Relaxed surfaces of GeCl2Ba3 (C2/m)

Miller indices refer to the conventional cell with roughly a = 8.1 Å, b = 13.9 Å, c = 8.1 Å, beta = 109.5°. A slab's termination, or an adsorbate's site, needn't be the most stable one. Unless it was free, the lattice is the bulk crystal's, which may come from another functional.

A (131) slab (24 Ba, 16 Cl and 8 Ge atoms), relaxed in r2SCAN+rVV10:
48
Lattice="10.3567 0 0 3.8072 12.6228 0 0 0 25.9341" pbc="T T F"
Ba 10.121 3.889 7.873
Ba 5.659 1.76 8
Ba 3.534 5.849 8.019
Cl 4.572 9.109 8.013
Ba 11.821 9.93 8.035
Cl 8.817 0.638 8.107
Ge 2.765 2.734 8.13
Cl 6.868 4.701 8.088
Ge 10.907 7.017 8.08
Ba 7.835 7.899 8.145
Cl 8.836 11.215 8.146
Ba 5.512 12.339 8.17
Cl 5.823 1.611 11.161
Ba 2.6 2.612 11.246
Ba 10.667 6.912 11.208
Cl 11.717 10.06 11.215
Cl 9.801 3.726 11.275
Ge 7.603 7.943 11.311
Ba 4.594 9.04 11.28
Ge 5.47 12.141 11.334
Ba 8.962 0.52 11.403
Ba 6.629 4.878 11.404
Cl 3.478 5.865 11.388
Ba 8.469 11.032 11.411
Ba 5.695 1.591 14.523
Cl 10.686 6.758 14.546
Ba 7.535 7.745 14.53
Ba 5.202 12.103 14.531
Ge 8.694 0.482 14.6
Ge 6.561 4.679 14.623
Cl 2.447 2.563 14.719
Ba 9.57 3.583 14.654
Ba 3.497 5.711 14.726
Cl 4.362 8.897 14.659
Ba 11.563 10.011 14.688
Cl 8.341 11.012 14.773
Ba 8.652 0.283 17.765
Cl 5.328 1.408 17.788
Ba 6.329 4.724 17.789
Cl 7.296 7.921 17.846
Ge 11.399 9.888 17.804
Cl 5.347 11.985 17.827
Ba 2.343 2.693 17.899
Cl 9.592 3.514 17.921
Ge 3.257 5.605 17.854
Ba 10.63 6.774 17.915
Ba 8.505 10.862 17.935
Ba 4.043 8.734 18.061

A (001) slab (24 Ba, 16 Cl and 8 Ge atoms), relaxed in r2SCAN+rVV10:
48
Lattice="8.2028 0 0 -0.0228 14.2208 0 0 0 30.6116" pbc="T T F"
Cl 0.563 3.552 8.15
Cl 4.921 5.683 8.236
Cl 0.938 8.623 8.172
Ba 7.698 6.163 9.551
Ba 3.197 3.607 9.738
Ba 3.541 7.975 9.74
Ba 7.549 1.316 9.881
Ba 7.576 10.612 9.914
Ba 3.375 12.969 9.98
Ge 6.119 13.083 11.475
Ge 2.052 1.104 11.563
Ge 6.197 8.364 11.595
Cl 6.154 3.529 11.743
Ge 2.042 5.884 11.678
Cl 2.044 10.655 11.794
Ba 4.783 6.011 13.296
Ba 4.698 1.089 13.353
Ba 0.793 3.555 13.392
Ba 0.64 8.137 13.405
Ba 4.93 10.646 13.361
Ba 0.547 13.141 13.373
Cl 7.469 1.126 15.314
Cl 3.521 3.593 15.291
Cl 7.423 5.849 15.32
Cl 3.475 8.316 15.297
Cl 7.603 10.705 15.327
Cl 3.318 12.958 15.285
Ba 2.101 1.305 17.207
Ba 1.948 5.887 17.22
Ba 2.171 10.522 17.239
Ba 6.161 3.431 17.315
Ba 6.246 8.353 17.259
Ba 5.991 13.017 17.251
Cl 0.675 13.008 18.817
Ge 0.699 3.558 18.933
Cl 4.79 5.914 18.869
Ge 4.747 1.079 19.017
Ge 0.689 8.338 19.049
Ge 4.802 10.58 19.136
Ba 7.547 10.694 20.632
Ba 3.395 8.126 20.73
Ba 3.345 13.051 20.697
Ba 7.403 1.468 20.871
Ba 7.747 5.836 20.874
Ba 3.246 3.28 21.06
Cl 1.803 0.82 22.439
Cl 6.023 3.759 22.376
Cl 2.179 5.89 22.462

A (021) slab (36 Ba, 24 Cl and 12 Ge atoms), relaxed in r2SCAN+rVV10:
72
Lattice="10.3567 0 0 -2.2419 16.2747 0 0 0 31.1761" pbc="T T F"
Cl 4.678 1.023 8.056
Ba 1.673 1.847 8.499
Ba 0.268 9.937 8.549
Cl 8.83 2.794 9.037
Cl 7.588 10.877 9.015
Ba 5.67 3.648 9.162
Ba 4.546 11.898 9.209
Ge 1.59 12.547 9.586
Ge 2.755 4.527 9.785
Ba -0.285 5.51 10.113
Ba -1.449 13.662 10.078
Cl 6.82 6.309 10.5
Cl 5.674 14.438 10.511
Ba 2.403 15.529 10.608
Ba 3.562 7.296 11.018
Ge 1.643 0.21 11.266
Ge 0.535 8.39 11.302
Ba 8.942 1.06 11.761
Ba 7.789 9.158 11.786
Cl 5.812 2.149 12.01
Cl 4.701 10.394 12.002
Ba 2.627 3.041 12.533
Ba 1.495 11.234 12.472
Cl -1.657 12.209 13.032
Cl -0.535 4.067 13.066
Ba 6.61 5.058 13.575
Ba 5.522 13.249 13.597
Cl 2.355 14.122 13.944
Cl 3.433 5.996 14.02
Ba 0.292 7.061 14.247
Ba -0.788 15.214 14.202
Ge 7.582 7.913 14.727
Ge 6.516 16.075 14.747
Ba 5.725 0.79 15.106
Ba 4.586 8.957 15.154
Cl 2.464 1.699 15.588
Cl 1.343 9.836 15.588
Ba 8.457 10.716 16.022
Ba 9.56 2.608 16.071
Ge 6.527 3.598 16.429
Ge 5.461 11.759 16.45
Ba 2.394 12.612 16.929
Ba 3.474 4.459 16.975
Cl 0.331 5.551 17.232
Cl -0.747 13.677 17.156
Ba 7.521 6.424 17.58
Ba 6.433 14.615 17.601
Cl 4.343 7.463 18.144
Cl 3.221 15.606 18.11
Ba 2.301 0.358 18.643
Ba 1.192 8.439 18.705
Cl 9.473 1.249 19.166
Cl 8.341 9.279 19.175
Ba 6.342 2.339 19.415
Ba 5.254 10.514 19.39
Ge 3.285 3.188 19.91
Ge 2.152 11.283 19.874
Ba -0.876 12.377 20.158
Ba 0.283 4.144 20.568
Cl 7.369 5.234 20.665
Cl 6.223 13.364 20.676
Ba 4.135 6.011 21.098
Ba 2.972 14.162 21.064
Ge -0.068 15.146 21.391
Ge 1.096 7.126 21.591
Ba 8.497 7.775 21.967
Ba 7.373 16.024 22.015
Cl 6.454 0.604 22.139
Cl 5.455 8.796 22.161
Ba 2.418 9.736 22.628
Ba 3.255 1.551 22.677
Cl 0.25 2.375 23.12

A (10-1) slab (24 Ba, 16 Cl and 8 Ge atoms), relaxed in r2SCAN+rVV10:
48
Lattice="9.2369 0 0 0 14.2011 0 0 0 25.8472" pbc="T T F"
Ba 2.098 0 7.853
Ba 7.108 0 7.918
Cl 4.652 2.346 8.016
Ba 7.023 4.574 8.014
Cl 4.787 7.101 8.023
Ba 7.023 9.627 8.014
Cl 4.652 11.855 8.016
Ge 9.201 2.424 8.071
Ba 2.275 4.622 8.123
Cl 9.066 7.101 8.112
Ba 2.275 9.579 8.123
Ge 9.201 11.777 8.071
Cl 2.465 0 11.212
Cl 7.033 0 11.223
Ba 0.17 2.43 11.194
Cl 7.046 4.824 11.192
Cl 7.046 9.377 11.192
Ba 0.17 11.772 11.194
Ba 4.728 2.462 11.348
Ge 2.442 4.726 11.291
Ba 4.6 7.101 11.262
Ge 2.442 9.475 11.291
Ba 4.728 11.739 11.348
Ba 0.291 7.101 11.365
Ba 7.073 0 14.482
Ba 2.635 4.638 14.499
Ba 2.635 9.563 14.499
Ba 2.764 0 14.585
Ge 4.922 2.374 14.556
Cl 0.331 7.101 14.624
Cl 4.899 7.101 14.635
Ge 4.922 11.827 14.556
Cl 0.317 2.277 14.655
Ba 7.194 4.671 14.653
Ba 7.194 9.53 14.653
Cl 0.317 11.924 14.655
Cl 7.535 0 17.735
Ba 5.088 2.479 17.725
Ba 5.088 11.722 17.725
Cl 2.577 0 17.824
Ba 0.341 2.527 17.833
Ge 7.4 4.676 17.776
Cl 2.712 4.754 17.831
Cl 2.712 9.447 17.831
Ge 7.4 9.525 17.776
Ba 0.341 11.675 17.833
Ba 0.256 7.101 17.929
Ba 5.266 7.101 17.994

A (021) slab (18 Ba, 12 Cl and 6 Ge atoms), relaxed in r2SCAN+rVV10 with the first 14 atoms held:
36
Lattice="8.2142 0 0 1.4133 10.2598 0 0 0 30.6296" pbc="T T F"
Ba 5.543 2.997 12.479
Cl 4.107 0 13.025
Ba 4.085 7.263 13.572
Cl 2.76 4.234 13.96
Ba 1.266 1.257 14.231
Ge 1.413 8.609 14.747
Ba 8.192 5.766 15.133
Cl 6.867 2.673 15.588
Ba 6.956 9.84 16.043
Ge 5.52 6.996 16.429
Ba 4.254 4.089 16.945
Cl 2.76 1.112 17.216
Ba 2.849 8.343 17.604
Cl 1.413 5.346 18.151
Cl 7.89 4.733 8.08
Ba 6.675 1.863 8.487
Cl 6.685 9.064 9.034
Ba 5.405 6.057 9.139
Ge 4.158 3.263 9.712
Ba 2.732 0.412 10.074
Cl 2.934 7.561 10.521
Ba 1.397 4.494 10.659
Ge 8.225 1.613 11.318
Ba 8.418 8.957 11.727
Cl 6.835 6.031 12.062
Ba 8.186 2.345 18.674
Cl 8.315 9.559 19.206
Ba 6.752 6.642 19.363
Ge 5.52 3.673 19.929
Ba 4.035 0.853 20.228
Cl 4.045 8.014 20.695
Ba 2.825 4.921 21.088
Ge 1.346 2.039 21.546
Ba 1.651 9.475 21.977
Cl 8.479 6.578 22.15
Ba 7.142 3.706 22.645

A (11-1) slab (24 Ba, 16 Cl and 8 Ge atoms), relaxed in r2SCAN+rVV10:
48
Lattice="9.2369 0 0 4.3277 15.6539 0 0 0 27.7492" pbc="T T F"
Cl 6.717 14.642 8.135
Cl 11.544 14.801 8.182
Ba 0.303 1.01 8.899
Ba 4.725 0.84 9.022
Ba 11.608 8.874 9.059
Ba 6.81 8.834 9.208
Ge 9.104 10.569 9.838
Cl 7.155 2.986 9.994
Ge 2.457 2.917 10.114
Cl 4.61 10.868 10.142
Ba 11.312 12.997 10.646
Ba 7.052 12.97 10.725
Ba 4.674 5.007 10.821
Ba 9.575 5.045 10.951
Cl 4.55 14.964 11.702
Ge 2.584 7.292 11.76
Ge 9.19 15.021 11.914
Cl 7.108 7.231 11.959
Ba 9.487 9.348 12.763
Ba 7.182 1.396 12.926
Ba 2.6 1.462 12.86
Ba 4.747 9.277 13.052
Cl 7.138 11.445 13.842
Cl 11.672 11.512 13.837
Cl 4.929 3.656 13.912
Cl 9.463 3.723 13.908
Ba 2.617 5.892 14.697
Ba 9.419 13.772 14.824
Ba 4.764 13.707 14.89
Ba 7.114 5.82 14.986
Ge 7.411 0.147 15.835
Cl 9.492 7.938 15.791
Cl 2.814 0.204 16.047
Ge 4.779 7.877 15.989
Ba 7.026 10.123 16.798
Ba 11.927 10.162 16.929
Ba 9.549 2.199 17.024
Ba 5.288 2.172 17.104
Cl 2.754 4.3 17.608
Ge 4.906 12.252 17.635
Cl 9.445 12.183 17.755
Ge 7.497 4.6 17.911
Ba 9.791 6.335 18.542
Ba 4.993 6.294 18.69
Ba 11.876 14.328 18.727
Ba 7.06 14.158 18.85
Cl 5.057 0.367 19.568
Cl 0.646 0.527 19.614

A (111) slab (18 Ba, 12 Cl and 6 Ge atoms), relaxed in r2SCAN+rVV10 with the first 16 atoms held:
36
Lattice="8.2028 0 0 2.7412 12.0001 0 0 0 28.9645" pbc="T T F"
Ba 0.634 0.212 12.141
Cl 7.528 3.203 12.288
Cl 4.798 9.203 12.288
Ba 6.22 6.193 12.435
Ba 2.126 4.457 13.742
Ge 8.919 7.345 13.745
Ba 7.653 10.299 13.697
Cl 3.334 1.294 13.785
Ge 4.789 5.466 15.219
Ba 3.38 8.354 15.222
Cl 10.374 11.517 15.179
Ba 6.055 2.512 15.268
Ba 7.488 6.618 16.529
Cl 8.91 3.608 16.676
Cl 6.18 9.608 16.676
Ba 2.13 0.598 16.824
Ba 10.492 11.494 8.071
Cl 3.551 8.719 8.191
Ge 1.986 1.008 9.373
Ba 6.173 9.929 9.399
Ba 0.933 3.904 9.504
Cl 7.538 6.731 9.513
Ba 4.684 1.905 10.85
Ba 1.932 8.053 10.831
Ge 8.857 11.062 10.785
Cl 3.458 5.02 10.861
Ba 3.587 4.74 18.042
Cl 2.143 7.734 18.125
Ge 4.849 1.76 18.176
Ba 9.021 10.811 18.258
Cl 6.128 5.973 19.422
Ba 7.476 2.827 19.51
Ba 4.705 8.978 19.547
Ge 3.53 11.919 19.582
Cl 7.325 9.898 20.704
Ba 3.487 0.756 20.919

A (11-1) slab (12 Ba, 8 Cl and 4 Ge atoms), relaxed in r2SCAN+rVV10 with the first 10 atoms held:
24
Lattice="8.2028 0 0 2.764 8.8137 0 0 0 27.5964" pbc="T T F"
Ba 8.837 2.058 11.826
Ba 2.13 6.756 11.873
Cl 7.632 5.019 12.798
Ge 6.138 0.647 12.853
Ba 6.238 7.897 13.722
Ba 4.912 3.431 13.875
Cl 2.056 1.928 14.837
Cl 3.438 6.334 14.837
Ba 7.404 0.424 15.799
Ba 8.841 4.771 15.952
Ba 3.136 8.608 8.099
Cl 7.394 2.531 8.964
Cl 8.846 7.026 9.034
Ba 6.212 5.443 9.885
Ba 4.721 1.007 10.028
Ge 4.781 8.128 10.617
Cl 3.557 3.866 10.93
Cl 7.359 7.604 16.604
Ge 6.207 3.189 16.815
Ba 3.539 1.669 17.803
Ba 4.704 5.888 17.888
Cl 0.931 0.026 18.458
Ge 2.097 4.295 18.675
Ba 7.835 2.664 19.579

A (041) slab (24 Ba, 16 Cl and 8 Ge atoms), relaxed in r2SCAN+rVV10 with the first 19 atoms held:
48
Lattice="8.2142 0 0 -1.2805 16.4256 0 0 0 28.8985" pbc="T T F"
Ba 5.667 14.855 12.096
Cl 2.76 4.314 12.415
Ba 6.956 10.29 12.645
Cl 4.107 0 12.849
Ba -0.022 6.136 13.052
Cl 4.173 12.112 13.282
Ba 1.266 1.57 13.601
Ge 5.52 7.709 13.899
Ba 1.391 13.749 14.303
Cl 6.867 3.339 14.449
Ba 2.849 9.355 14.596
Ge 6.934 15.395 14.999
Ba 4.254 5.108 15.297
Cl 0.066 10.992 15.617
Ba 5.543 0.543 15.846
Cl 1.413 6.678 16.05
Ba 5.498 12.814 16.254
Cl 2.76 2.364 16.483
Ba 6.787 8.248 16.803
Ba 6.517 0.255 8.017
Ge 4.036 1.987 8.721
Ba -0.204 8.063 9.057
Ba 1.402 3.539 9.385
Cl 4.007 14.04 9.429
Cl 5.492 9.664 9.853
Ba 1.371 15.865 9.9
Cl 6.927 5.472 10.264
Ba 2.851 11.306 10.488
Ge -0.053 1.023 10.688
Ba 4.114 6.986 11.104
Ba 5.502 2.729 11.358
Cl 0.324 13.025 11.353
Ge 1.394 8.728 11.574
Ge 2.832 14.306 17.211
Cl 3.91 10.075 17.517
Ba -0.031 3.963 17.568
Ba 0.185 16.106 17.9
Ge 5.544 5.692 18.195
Ba 1.356 11.812 18.344
Cl 6.782 1.247 18.634
Ba 2.85 7.294 18.973
Cl 6.949 13.441 19.084
Cl 0.197 9.118 19.469
Ba 4.015 3.153 19.618
Ba 4.322 15.115 19.794
Ge 1.414 4.822 20.182
Cl 3.202 0.268 20.557
Ba 7.153 6.517 20.875

A (041) slab (24 Ba, 16 Cl and 8 Ge atoms), relaxed in r2SCAN+rVV10 with the first 19 atoms held:
48
Lattice="8.2142 0 0 -1.2805 16.4256 0 0 0 29.5999" pbc="T T F"
Cl 2.76 4.314 12.415
Ba 6.956 10.29 12.645
Cl 4.107 0 12.849
Ba -0.022 6.136 13.052
Cl 4.173 12.112 13.282
Ba 1.266 1.57 13.601
Ge 5.52 7.709 13.899
Ba 1.391 13.749 14.303
Cl 6.867 3.339 14.449
Ba 2.849 9.355 14.596
Ge 6.934 15.395 14.999
Ba 4.254 5.108 15.297
Cl 0.066 10.992 15.617
Ba 5.543 0.543 15.846
Cl 1.413 6.678 16.05
Ba 5.498 12.814 16.254
Cl 2.76 2.364 16.483
Ba 6.787 8.248 16.803
Ge 2.827 14.387 17.101
Ba 6.413 0.268 8.048
Ge 3.888 2.01 8.727
Ba 1.266 3.664 9.485
Cl 3.916 14.065 9.453
Ba 1.309 15.853 9.9
Cl 5.326 9.91 10.008
Cl 6.841 5.269 10.45
Ba 2.677 11.231 10.481
Ge 8.115 1.013 10.689
Ba 4.246 7.147 11.002
Ba 5.432 2.69 11.386
Cl 0.22 13.089 11.37
Ge 1.499 8.726 11.89
Ba 5.682 14.777 12.033
Ba -0.008 4.024 17.437
Cl 3.874 10.045 17.67
Ba 0.151 16.078 17.77
Ge 5.548 5.655 18.267
Ba 1.338 11.835 18.318
Cl 6.911 1.252 18.791
Ba 2.837 7.197 18.959
Cl 6.899 13.48 19.086
Ba 4.121 3.091 19.498
Cl 0.266 9.062 19.498
Ba 4.21 15.069 19.835
Ge 1.36 4.528 20.285
Cl 2.893 0.288 20.632
Ba 7.165 6.458 20.854
Ba 0.406 1.952 21.525

A (100) slab (18 Ba, 12 Cl and 6 Ge atoms), relaxed in r2SCAN+rVV10:
36
Lattice="7.8805 0 0 0 14.2011 0 0 0 27.4381" pbc="T T F"
Ba 6.492 14.161 8.182
Ba 2.666 2.478 8.323
Ba 6.526 9.338 8.334
Ge 7.698 11.739 9.732
Ge 0.042 2.286 9.751
Cl 3.982 9.257 9.99
Cl 3.937 0.196 10.065
Cl 3.786 4.68 10.119
Cl 7.864 7.231 10.076
Ba 1.14 14.113 11.594
Ba 1.063 4.714 11.719
Ba 5.165 11.697 11.742
Ba 5.343 2.514 11.813
Ba 1.223 9.604 11.773
Ba 5.223 7.044 11.942
Ge 6.47 9.512 13.64
Cl 6.477 0 13.719
Cl 2.552 2.206 13.705
Cl 2.536 7.101 13.719
Cl 2.52 11.995 13.734
Ge 6.483 4.689 13.798
Ba 7.731 7.157 15.496
Ba 7.61 11.688 15.625
Ba 7.788 2.505 15.696
Ba 3.85 4.597 15.665
Ba 4.009 9.487 15.719
Ba 3.933 0.088 15.844
Cl 1.286 9.522 17.319
Cl 1.091 4.944 17.448
Cl 5.09 6.97 17.362
Cl 1.135 14.005 17.373
Ge 5.255 2.462 17.706
Ge 5.031 11.915 17.688
Ba 6.427 4.863 19.104
Ba 2.407 11.723 19.115
Ba 6.462 0.041 19.256
